Relaxed surfaces of NbMoGe2Sb2 (Pmma)

Miller indices refer to the conventional cell with roughly a = 5.3 Å, b = 5.3 Å, c = 8.1 Å. A slab's termination, or an adsorbate's site, needn't be the most stable one. Unless it was free, the lattice is the bulk crystal's, which may come from another functional.

A (001) slab (8 Ge, 4 Mo, 4 Nb and 8 Sb atoms), relaxed in r2SCAN:
24
Lattice="5.265 0 0 0 5.2664 0 0 0 29.09" pbc="T T F"
Sb 1.316 0 7.315
Sb 3.949 2.633 7.307
Nb 3.949 0 8.541
Mo 1.316 2.633 8.625
Ge 2.636 1.32 10.488
Ge 5.262 1.32 10.488
Ge 2.636 3.946 10.488
Ge 5.262 3.946 10.488
Nb 1.316 0 12.508
Mo 3.949 2.633 12.477
Sb 3.949 0 13.605
Sb 1.316 2.633 13.627
Sb 1.316 0 15.485
Sb 3.949 2.633 15.463
Nb 3.949 0 16.582
Mo 1.316 2.633 16.613
Ge 0.003 1.32 18.602
Ge 2.629 1.32 18.602
Ge 0.003 3.946 18.602
Ge 2.629 3.946 18.602
Nb 1.316 0 20.549
Mo 3.949 2.633 20.465
Sb 3.949 0 21.775
Sb 1.316 2.633 21.783
